Relaxed structures from a DFT study of these cases:
- an O vacancy near the interface of amorphous HfO2 on amorphous InGa3Zn2O8
- an O vacancy with added 2 H near the interface of amorphous HfO2 on amorphous InGa3Zn2O8

They can include metastable forms and reference structures, such as a clean host or a free molecule. Learned potentials proposed many of the starting structures, and made any amorphous part.

A periodic cell (Ga30H2Hf40In10O159Zn20, charge +2), relaxed in r2SCAN:
261
Lattice="11 0 0 0 11 0 0 0 25.96" pbc="T T T"
Ga 0.982 4.887 0.041
H 8.334 1.713 0.147
O 6.152 8.462 0.168
O 0.818 1.389 0.449
Ga 1.744 9.404 0.59
Zn 7.383 2.974 0.736
O 4.155 10.887 0.675
O 4.441 5.731 0.766
O 0.16 8.382 0.893
O 3.298 8.388 0.923
O 9.996 6.018 0.955
Zn 4.846 1.698 1.074
O 7.881 10.363 1.068
In 10.078 2.445 1.282
O 1.644 5.783 1.45
O 7.151 5.773 1.621
H 7.226 10.741 1.684
Zn 6.936 7.764 1.842
In 9.809 9.843 1.956
O 1.21 10.406 2.042
O 6.074 2.808 2.147
Zn 5.546 4.716 2.128
Ga 4.462 9.654 2.087
Ga 1.532 1.281 2.25
Ga 0.312 6.851 2.192
O 8.669 3.612 2.345
O 3.303 1.861 2.356
O 8.77 8.02 2.415
O 9.712 0.847 2.522
O 0.75 3.053 2.519
Ga 8.83 5.495 2.514
In 3.275 6.69 2.487
O 5.165 7.947 2.838
O 5.803 10.914 2.882
O 1.542 7.829 3.16
O 4.204 4.964 3.517
O 10.52 5.729 3.484
Zn 7.452 2.657 3.618
Zn 3.082 3.323 3.56
O 3.425 9.936 3.623
Ga 1.507 9.617 3.811
Zn 4.131 0.722 3.877
Ga 0.356 4.156 3.966
O 10.323 9.624 4.088
O 1.271 0.733 4.171
O 8.085 6.035 4.211
Ga 6.75 10.608 4.409
In 8.964 7.956 4.525
In 10.157 0.821 4.569
Ga 5.321 7.881 4.719
O 8.012 0.967 4.848
O 1.975 4.409 4.802
O 6.997 8.848 4.771
O 3.405 7.055 4.882
O 10.295 3.027 5.002
O 6.577 3.516 5.068
O 3.659 2.059 5.165
Ga 3.582 5.277 5.343
Ga 7.162 5.162 5.503
O 5.759 6.354 5.677
O 1.608 9.369 5.682
O 5.806 0.275 5.871
In 1.927 1.22 6.107
Zn 5.045 2.919 6.198
Ga 2.751 8.109 6.238
O 9.714 7.871 6.446
O 4.588 8.673 6.429
O 10.822 0.35 6.591
Ga 7.436 1.112 6.708
Zn 10.948 9.324 6.692
Ga 10.452 3.413 6.792
O 4.108 4.528 6.933
Ga 4.798 10.376 7.119
O 7.898 5.194 7.22
O 1.063 2.67 7.327
O 10.514 5.142 7.339
O 3.097 0.041 7.421
Zn 5.689 7.175 7.414
O 6.301 2.304 7.549
O 9.067 2.328 7.511
Ga 9.111 6.595 7.628
O 8.319 10.747 7.693
O 2.061 7.38 7.754
Ga 9.887 0.666 8.198
O 7.417 7.634 8.214
Zn 0.926 5.862 8.328
In 7.686 3.609 8.646
O 0.431 9.79 8.646
O 5.846 10.442 8.588
Ga 7.469 9.416 8.829
Ga 4.212 4.65 8.87
O 4.576 6.634 8.912
Ga 2.221 10.322 8.909
Zn 1.772 2.66 9.04
Zn 5.477 1.514 9.18
O 3.783 2.837 9.163
O 10.213 6.909 9.212
Ga 2.882 7.373 9.484
O 6.036 4.599 9.646
O 2.392 5.442 9.632
O 3.504 9.168 9.555
O 1.957 0.764 9.969
O 9.907 1.018 10.019
O 7.19 2.044 10.048
Ga 10.736 8.691 10.005
O 8.953 9.348 10.094
In 6.34 6.641 10.213
O 8.872 4.168 10.411
O 6.435 8.829 10.466
O 1.367 7.839 10.605
Ga 9.57 5.872 10.675
Ga 4.878 9.869 10.699
O 4.869 0.687 10.796
O 1.137 3.127 10.773
Ga 8.302 0.933 10.997
Zn 0.485 0.444 11.126
In 3.332 1.97 11.209
O 8.171 6.873 11.183
Ga 1.862 4.777 11.446
Zn 7.201 3.486 11.505
O 3.575 4.002 11.687
O 10.982 5.317 11.688
Ga 7.968 8.814 11.669
O 0.081 9.597 11.839
O 5.079 6.677 11.879
In 10.253 3.146 11.995
O 7.703 10.679 12.194
O 4.514 9.341 12.399
O 8.331 2.113 12.478
Ga 4.755 5.048 12.533
Ga 1.15 8.037 12.488
O 10.96 1.288 12.8
O 2.125 6.314 12.82
O 2.8 0.912 12.919
O 6.284 4.148 12.987
Zn 5.713 8.048 13.191
O 1.305 3.727 13.314
O 10.605 7.406 13.404
O 7.61 8.256 13.369
Zn 10.367 10.399 13.448
Zn 3.443 10.201 13.626
O 9.723 4.184 13.811
Hf 0.26 5.516 13.865
Hf 7.416 0.808 14.059
Hf 1.541 1.933 14.064
O 2.11 8.606 14.06
O 4.317 5.218 14.383
Zn 8.944 7.464 14.507
O 5.728 2.028 14.683
Hf 3.197 6.906 14.692
O 8.92 10.672 14.711
Hf 5.779 4.016 15.036
O 4.942 7.919 14.97
O 0.539 10.787 15.037
O 6.124 10.605 15.243
O 8.459 2.132 15.322
O 1.685 5.651 15.358
O 3.021 2.413 15.462
O 3.306 10.542 15.53
O 7.362 5.057 15.629
O 10.098 5.939 15.616
O 0.377 2.205 15.722
Hf 9.168 4.066 15.801
Hf 9.939 0.838 16.081
Hf 4.592 0.971 16.058
O 7.991 7.884 16.138
Hf 1.571 9.45 16.136
Hf 6.197 8.847 16.384
O 2.728 7.657 16.59
O 0.014 8.095 16.707
O 5.431 3.968 17.049
Hf 1.835 2.977 17.102
O 10.983 4.112 17.052
Hf 0.709 6.197 17.06
O 5.533 7.147 17.545
O 10.134 10.366 17.473
O 5.915 1.184 17.573
O 8.484 4.256 17.739
Hf 9.155 8.485 17.722
Hf 6.888 5.576 17.807
O 9.531 1.816 17.86
O 3.483 1.856 17.85
O 4.965 9.664 17.907
O 7.514 9.698 17.869
O 2.127 10.08 17.901
O 2.209 4.788 18
Hf 3.752 8.018 18.393
O 1.046 1.779 18.539
O 8.273 6.843 18.689
Hf 5.248 2.808 18.762
Hf 10.109 3.63 18.882
O 10.802 5.761 18.914
O 1.713 7.467 18.952
Hf 10.067 0.385 19.228
Hf 6.394 10.91 19.155
Hf 2.637 0.504 19.272
O 6.207 4.652 19.489
O 3.881 6.375 19.63
O 10.182 8.464 19.554
O 6.901 2.059 19.726
Hf 1.807 5.567 19.889
O 4.582 0.927 19.97
O 3.269 9.362 20.071
O 8.342 10.798 20.093
O 0.763 10.755 20.191
O 0.75 3.875 20.346
O 8.943 4.561 20.279
O 9.872 2.063 20.403
O 4.146 3.447 20.392
Hf 9.495 6.563 20.436
Hf 1.074 8.736 20.416
O 6.102 9.757 20.879
O 2.31 1.572 21.14
Hf 7.548 3.383 21.08
Hf 4.716 5.306 21.183
O 0.433 6.828 21.261
O 8.081 7.765 21.33
Hf 0.506 2.267 21.537
O 2.672 5.593 21.735
Hf 4.37 9.054 21.849
Hf 8.027 9.745 21.819
Hf 4.134 1.99 21.939
O 6.615 4.939 22.003
O 5.264 7.186 21.978
O 2.28 8.46 22.149
O 10.093 9.598 22.094
O 6.193 2.147 22.36
O 9.133 5.769 22.52
O 4.258 10.962 22.538
O 8.698 2.86 22.74
O 4.245 3.926 22.893
Hf 7.199 6.726 22.874
O 0.476 3.497 23.125
Hf 1.644 6.766 23.056
O 0.355 0.985 23.289
O 7.011 8.77 23.399
O 8.2 0.164 23.512
Hf 9.677 4.328 23.783
Hf 10.813 10.105 23.81
O 3.155 1.697 23.996
Hf 7.189 1.959 24.006
O 0.444 8.204 24.043
O 4.232 8.915 24.05
O 3.073 6.317 24.411
O 0.23 5.815 24.493
O 5.738 5.989 24.474
Hf 3.879 10.852 24.567
Hf 1.304 2.192 24.67
O 8.316 6.809 24.709
O 5.999 0.358 24.794
Hf 4.244 4.404 24.786
O 7.983 3.884 24.93
O 1.835 10.304 24.938
Hf 7.324 9.855 25.065
O 9.419 9.434 25.156
Hf 10.09 7.386 25.341
O 5.541 2.938 25.413
O 2.392 3.822 25.407
Hf 4.516 7.423 25.392
O 10.692 3.548 25.565
Zn 7.216 5.545 25.693

A periodic cell (Ga30H2Hf40In10O159Zn20, charge +2), relaxed in r2SCAN:
261
Lattice="11 0 0 0 11 0 0 0 25.96" pbc="T T T"
H 8.537 1.656 0.021
O 5.147 3.408 0.035
Ga 0.795 4.949 0.146
O 6.241 8.443 0.174
O 0.758 1.453 0.453
Ga 1.708 9.339 0.573
O 4.265 10.954 0.646
O 4.41 5.934 0.764
O 0.287 8.161 0.879
O 3.342 8.489 0.917
O 10.134 5.882 0.995
Zn 4.744 1.808 1.064
O 7.58 10.462 1.22
Zn 7.554 1.427 1.317
In 10.025 2.545 1.285
O 7.142 5.609 1.569
O 1.711 5.537 1.662
Zn 6.86 7.557 1.837
Zn 5.561 4.39 1.916
In 9.746 9.811 1.859
H 6.844 10.38 1.882
O 1.024 10.376 1.954
Ga 4.394 9.7 2.111
Ga 1.47 1.235 2.237
O 6.275 2.446 2.243
O 3.191 1.958 2.301
Ga 0.413 6.774 2.282
O 8.733 7.964 2.271
O 9.49 0.85 2.446
Ga 8.803 5.463 2.519
In 3.378 6.725 2.497
O 0.681 3.052 2.55
O 8.869 3.618 2.639
Zn 2.627 3.776 2.813
O 5.165 7.988 2.872
O 5.731 10.83 2.98
O 1.632 7.836 3.14
O 4.22 4.851 3.35
O 3.278 10.103 3.515
O 10.47 5.815 3.581
Zn 4.075 0.894 3.804
Zn 7.541 2.716 3.756
Ga 1.437 9.619 3.772
Ga 0.179 4.14 4.027
O 10.276 9.582 3.977
O 1.158 0.701 4.115
O 7.993 6.053 4.159
In 10.08 0.77 4.541
In 8.98 7.906 4.457
Ga 6.712 10.582 4.489
O 1.9 4.378 4.636
Ga 5.388 7.831 4.737
O 7.045 8.822 4.766
O 7.997 0.926 4.912
O 3.45 6.905 4.855
O 10.227 2.963 5.068
O 6.55 3.518 5.128
Ga 3.529 5.063 5.2
O 3.643 1.949 5.287
Ga 7.167 5.156 5.523
O 1.577 9.269 5.62
O 5.816 6.362 5.732
O 5.833 0.227 5.966
In 1.89 1.177 6.069
Zn 5.021 2.853 6.223
Ga 2.738 7.999 6.155
O 9.704 7.835 6.406
O 4.553 8.65 6.366
O 10.791 0.278 6.552
Zn 10.965 9.257 6.698
Ga 7.439 1.065 6.78
Ga 10.424 3.356 6.854
O 4.064 4.496 6.874
Ga 4.74 10.337 7.132
O 7.945 5.151 7.219
O 1.028 2.588 7.345
O 10.536 5.109 7.312
Zn 5.661 7.19 7.433
O 3.029 10.961 7.408
O 6.301 2.28 7.583
O 9.06 2.261 7.567
Ga 9.115 6.576 7.614
O 2.035 7.388 7.729
O 8.314 10.7 7.758
Ga 9.921 0.58 8.216
O 7.408 7.601 8.236
Zn 0.931 5.842 8.301
O 5.796 10.376 8.611
In 7.68 3.584 8.66
O 0.381 9.8 8.655
Ga 4.206 4.638 8.812
O 4.555 6.621 8.906
Ga 7.45 9.379 8.857
Ga 2.193 10.293 8.919
Zn 1.782 2.629 9.033
Zn 5.475 1.49 9.192
O 3.78 2.831 9.154
O 10.205 6.889 9.196
Ga 2.861 7.356 9.464
O 6.024 4.594 9.604
O 2.379 5.43 9.614
O 3.476 9.143 9.574
O 1.963 0.743 9.978
O 9.911 0.989 10.037
Ga 10.72 8.672 10.018
O 7.181 2.03 10.081
O 8.949 9.315 10.127
In 6.34 6.617 10.206
O 8.874 4.151 10.42
O 6.433 8.806 10.49
O 1.343 7.824 10.597
Ga 9.569 5.861 10.669
Ga 4.868 9.85 10.688
O 4.862 0.67 10.801
O 1.14 3.113 10.767
Ga 8.308 0.914 11.008
Zn 0.492 0.446 11.14
In 3.336 1.967 11.206
O 8.167 6.845 11.198
Ga 1.86 4.769 11.426
Zn 7.213 3.465 11.526
O 3.569 3.999 11.686
O 10.992 5.316 11.678
Ga 7.963 8.79 11.691
O 5.083 6.674 11.874
O 0.104 9.602 11.852
In 10.261 3.143 11.991
O 7.703 10.666 12.211
O 4.505 9.331 12.397
O 8.345 2.099 12.492
Ga 4.743 5.051 12.528
Ga 1.16 8.043 12.488
O 10.974 1.296 12.814
O 2.134 6.328 12.823
O 2.821 0.922 12.931
O 6.277 4.152 12.98
Zn 5.704 8.041 13.193
O 1.316 3.738 13.309
O 10.608 7.41 13.392
O 7.601 8.239 13.388
Zn 10.39 10.396 13.459
Zn 3.451 10.205 13.627
O 9.732 4.199 13.798
Hf 0.274 5.527 13.854
Hf 7.434 0.802 14.065
Hf 1.556 1.946 14.062
O 2.112 8.616 14.077
O 4.323 5.235 14.382
Zn 8.944 7.447 14.509
O 5.749 2.037 14.682
Hf 3.2 6.923 14.703
O 8.943 10.674 14.719
Hf 5.785 4.028 15.024
O 4.946 7.933 14.985
O 0.572 10.813 15.038
O 8.479 2.142 15.316
O 6.135 10.614 15.263
O 1.696 5.658 15.363
O 3.047 2.438 15.455
O 3.332 10.551 15.537
O 7.37 5.069 15.615
O 10.103 5.962 15.604
O 0.401 2.233 15.723
Hf 9.179 4.079 15.785
Hf 9.965 0.859 16.071
Hf 4.6 0.998 16.051
O 7.982 7.902 16.14
Hf 1.589 9.482 16.156
Hf 6.195 8.858 16.401
O 2.73 7.675 16.614
O 0.027 8.117 16.704
O 5.44 3.984 17.043
O 0.001 4.146 17.036
Hf 1.861 3.035 17.087
Hf 0.719 6.224 17.056
O 10.165 10.383 17.457
O 5.904 1.189 17.583
O 5.528 7.149 17.563
O 8.504 4.262 17.719
Hf 9.165 8.512 17.701
O 9.545 1.82 17.846
Hf 6.904 5.585 17.788
O 3.494 1.912 17.855
O 7.525 9.726 17.881
O 2.152 10.148 17.908
O 2.214 4.839 18.022
O 4.982 9.658 17.965
Hf 3.754 8.028 18.424
O 1.07 1.866 18.532
O 8.292 6.859 18.657
Hf 5.248 2.836 18.761
Hf 10.139 3.634 18.859
O 10.818 5.795 18.909
O 1.716 7.52 18.99
Hf 10.052 0.384 19.223
Hf 6.377 10.932 19.164
Hf 2.623 0.578 19.284
O 6.256 4.652 19.473
O 10.166 8.518 19.552
O 6.903 2.067 19.704
O 3.875 6.389 19.677
Hf 1.795 5.619 19.917
O 4.571 0.96 19.985
O 3.253 9.382 20.11
O 8.328 10.813 20.104
O 8.957 4.572 20.234
O 0.768 10.809 20.18
O 9.912 2.07 20.347
O 4.201 3.493 20.436
O 0.742 3.928 20.368
Hf 9.493 6.572 20.4
Hf 1.06 8.796 20.453
Hf 7.522 3.439 21.014
O 6.099 9.805 20.952
O 2.308 1.658 21.179
Hf 4.671 5.359 21.265
O 0.42 6.882 21.265
O 8.018 7.738 21.277
Hf 0.478 2.328 21.556
O 2.638 5.66 21.802
Hf 8.05 9.658 21.755
Hf 4.346 9.115 21.879
Hf 4.152 2.042 21.978
O 6.594 4.961 22.002
O 5.261 7.247 22.031
O 10.123 9.617 22.034
O 2.236 8.547 22.227
O 6.268 2.159 22.354
O 9.131 5.808 22.428
O 4.215 0.035 22.579
O 8.843 2.87 22.58
Hf 7.211 6.684 22.916
O 4.247 3.941 22.956
O 0.451 3.56 23.143
Hf 1.556 6.862 23.091
O 0.344 1.004 23.306
O 7.222 8.726 23.488
O 8.504 0.062 23.573
Hf 9.617 4.406 23.769
Hf 10.593 10.213 23.809
Hf 7.468 1.89 23.859
O 0.195 8.267 24.03
O 3.129 1.774 24.089
O 4.351 9.026 24.062
O 3.021 6.481 24.437
O 0.202 5.875 24.523
O 5.728 6.018 24.472
Hf 3.784 10.899 24.607
Hf 1.248 2.277 24.68
O 7.908 3.677 24.735
O 8.384 6.41 24.728
O 6.159 0.507 24.764
Hf 4.053 4.562 24.827
O 1.823 10.283 24.953
Hf 7.29 9.877 25.125
O 2.225 3.947 25.422
Hf 10.009 7.368 25.412
Hf 4.576 7.489 25.387
O 10.578 3.573 25.534
O 9.359 9.463 25.487
Zn 7.086 5.139 25.672

A periodic cell (Ga30H2Hf40In10O159Zn20, charge +2), relaxed in r2SCAN:
261
Lattice="11 0 0 0 11 0 0 0 25.96" pbc="T T T"
Zn 6.717 1.822 0.171
Ga 0.737 4.822 0.179
O 0.538 1.332 0.337
O 6.165 8.48 0.273
Ga 1.816 9.422 0.52
O 4.448 5.661 0.673
O 0.464 8.102 0.803
O 3.966 10.825 0.758
O 10.097 5.882 0.887
O 3.332 8.311 0.935
In 9.703 2.485 1.086
O 7.872 10.526 1.073
O 1.708 5.523 1.619
Zn 4.668 1.351 1.749
O 7.12 5.779 1.69
H 7.103 10.633 1.678
In 9.825 9.864 1.81
O 6.099 2.584 1.956
Zn 5.584 4.519 1.966
Zn 6.924 7.784 1.971
O 1.1 10.304 1.986
Ga 4.4 9.574 2.13
Ga 1.067 1.233 2.186
Ga 0.38 6.763 2.21
O 2.909 1.881 2.344
O 0.532 3.141 2.336
O 8.821 7.996 2.319
O 9.99 0.901 2.465
In 3.303 6.687 2.525
O 8.741 3.607 2.566
Ga 8.778 5.462 2.567
Zn 2.526 3.753 2.716
O 5.778 10.804 2.741
O 5.119 7.89 2.892
O 1.552 7.753 3.21
O 4.132 4.827 3.325
Zn 7.369 2.652 3.535
O 10.45 5.763 3.491
O 3.323 9.918 3.613
Ga 1.388 9.541 3.799
Ga 0.108 4.074 3.911
Zn 3.368 0.781 3.971
O 10.277 9.61 4.009
O 1.204 0.672 4.206
O 8.046 6.051 4.237
Ga 6.599 10.605 4.352
In 8.955 7.96 4.479
In 10.061 0.75 4.581
O 1.819 4.299 4.571
O 6.967 8.843 4.657
O 7.929 0.917 4.787
Ga 5.332 7.802 4.758
O 3.402 6.843 4.887
O 10.216 2.933 5.042
O 6.485 3.494 4.997
Ga 3.414 4.993 5.181
O 3.519 1.956 5.396
Ga 7.133 5.107 5.497
O 5.818 6.348 5.734
O 1.53 9.218 5.654
O 5.765 0.206 5.88
In 1.77 1.213 6.231
Zn 4.991 2.851 6.163
Ga 2.691 7.948 6.173
O 9.627 7.875 6.441
O 4.509 8.612 6.376
O 10.751 0.283 6.605
Ga 7.363 1.04 6.68
Ga 10.34 3.41 6.812
Zn 10.944 9.241 6.754
O 4.021 4.481 6.855
Ga 4.691 10.324 7.08
O 7.896 5.109 7.204
O 10.482 5.156 7.265
O 0.908 2.655 7.429
Zn 5.609 7.144 7.435
O 2.986 10.933 7.433
O 6.255 2.257 7.53
O 8.992 2.28 7.514
Ga 9.055 6.563 7.602
O 8.251 10.713 7.712
O 1.995 7.349 7.752
Ga 9.818 0.638 8.207
O 7.359 7.575 8.239
Zn 0.866 5.827 8.324
In 7.621 3.561 8.647
O 5.753 10.36 8.557
O 0.378 9.755 8.676
Ga 4.162 4.616 8.801
Ga 7.405 9.372 8.825
O 4.507 6.588 8.915
Ga 2.17 10.267 8.954
Zn 5.431 1.452 9.146
Zn 1.723 2.66 9.085
O 3.731 2.816 9.15
O 10.154 6.867 9.202
Ga 2.812 7.323 9.481
O 5.984 4.577 9.604
O 2.322 5.398 9.631
O 3.438 9.105 9.609
O 1.92 0.738 9.987
O 9.856 0.996 10.026
Ga 10.677 8.651 10.017
O 7.12 2.02 10.068
O 8.906 9.315 10.101
In 6.304 6.605 10.203
O 8.83 4.14 10.414
O 6.399 8.804 10.472
O 1.293 7.791 10.613
Ga 9.527 5.846 10.68
Ga 4.832 9.826 10.693
O 4.82 0.644 10.766
O 1.11 3.098 10.827
Ga 8.255 0.919 11.001
Zn 0.436 0.447 11.133
In 3.314 1.953 11.203
O 8.128 6.844 11.201
Zn 7.173 3.476 11.512
Ga 1.836 4.76 11.464
O 3.555 3.984 11.702
O 10.941 5.294 11.708
Ga 7.93 8.794 11.677
O 0.061 9.595 11.85
O 5.06 6.656 11.883
In 10.221 3.145 12.027
O 7.668 10.67 12.206
O 4.495 9.317 12.406
O 8.312 2.106 12.481
Ga 4.733 5.031 12.548
Ga 1.128 8.033 12.492
O 10.953 1.294 12.828
O 2.111 6.312 12.825
O 2.818 0.932 12.944
O 6.289 4.17 13.003
Zn 5.698 8.025 13.188
O 1.305 3.741 13.344
O 10.59 7.402 13.412
O 7.592 8.25 13.389
Zn 10.366 10.391 13.46
Zn 3.43 10.202 13.612
O 9.725 4.18 13.86
Hf 0.256 5.521 13.884
Hf 7.413 0.815 14.061
Hf 1.543 1.944 14.075
O 2.096 8.608 14.067
O 4.328 5.229 14.405
Zn 8.937 7.453 14.516
O 5.737 2.061 14.69
Hf 3.197 6.922 14.697
O 8.92 10.684 14.716
O 4.947 7.92 14.983
O 0.547 10.818 15.042
Hf 5.807 4.043 15.056
O 6.112 10.619 15.216
O 8.458 2.151 15.328
O 1.703 5.671 15.366
O 3.032 2.429 15.481
O 3.305 10.546 15.515
O 10.118 5.957 15.64
O 0.399 2.238 15.749
O 7.4 5.065 15.68
Hf 9.206 4.064 15.852
Hf 4.591 0.983 16.034
Hf 9.95 0.872 16.061
Hf 1.593 9.491 16.146
O 8.008 7.875 16.159
Hf 6.214 8.859 16.366
O 2.733 7.682 16.616
O 0.031 8.143 16.707
Hf 1.871 3.029 17.119
O 5.455 4.035 17.086
O 0.046 4.176 17.052
Hf 0.757 6.26 17.064
O 5.895 1.224 17.525
O 10.153 10.432 17.483
O 5.573 7.197 17.576
Hf 9.186 8.528 17.723
O 9.598 1.924 17.816
O 8.551 4.326 17.809
Hf 6.944 5.631 17.822
O 7.547 9.75 17.813
O 3.489 1.902 17.882
O 4.979 9.718 17.863
O 2.146 10.148 17.907
O 2.258 4.841 18.016
Hf 3.78 8.093 18.423
O 1.043 1.896 18.624
O 8.315 6.903 18.712
Hf 5.273 2.837 18.762
Hf 10.235 3.759 18.898
O 10.881 5.836 18.921
O 1.788 7.564 19.033
Hf 6.458 10.953 19.094
Hf 10.137 0.521 19.176
Hf 2.728 0.528 19.302
O 6.328 4.641 19.542
O 10.254 8.486 19.518
O 7.005 2.03 19.551
O 3.96 6.41 19.635
Hf 1.898 5.652 19.915
O 4.675 0.992 19.972
O 8.437 10.853 20.04
O 3.35 9.482 20.103
O 0.81 10.891 20.195
O 9.818 2.201 20.423
O 4.213 3.505 20.433
O 0.832 3.949 20.365
O 9.08 4.698 20.353
Hf 9.575 6.676 20.471
Hf 1.077 8.857 20.505
O 6.171 9.812 20.788
Hf 7.746 3.299 20.874
O 2.448 1.597 21.145
Hf 4.814 5.367 21.173
O 0.533 6.852 21.276
O 8.094 7.84 21.293
Hf 0.627 2.263 21.45
Hf 8.119 9.777 21.735
O 2.783 5.611 21.773
Hf 4.521 9.127 21.899
O 10.317 9.519 21.913
Hf 4.276 2.009 21.957
O 6.788 5.011 22.047
O 5.339 7.216 21.956
O 6.313 2.298 22.171
O 2.393 8.502 22.154
O 4.435 0.034 22.598
O 8.61 3.119 22.739
O 9.251 6.094 22.652
Hf 7.263 6.928 22.942
O 0.635 3.458 23.048
O 4.566 4.029 23.016
Hf 1.704 6.845 23.052
O 0.401 0.974 23.165
O 6.79 8.96 23.245
O 8.68 10.653 23.532
Hf 6.67 3.691 23.628
Hf 9.852 4.421 23.623
Hf 10.712 10.178 23.735
O 3.244 1.783 24.04
O 0.403 8.252 23.965
O 4.226 8.962 24.101
O 5.885 6.091 24.445
O 3.136 6.335 24.412
O 0.346 5.838 24.509
Hf 4.003 10.933 24.637
Hf 1.279 2.106 24.653
O 8.16 4.591 24.734
O 8.233 7.512 24.815
Hf 3.974 4.503 24.949
O 1.887 10.4 24.915
O 6.082 0.251 25.063
Hf 7.526 9.744 25.067
O 5.606 3.285 25.315
Hf 10.2 7.428 25.342
O 10.601 3.496 25.402
Hf 4.607 7.488 25.391
O 2.236 3.771 25.537
O 9.692 9.546 25.554
Zn 7.356 5.943 25.801
H 8.324 2.005 25.852
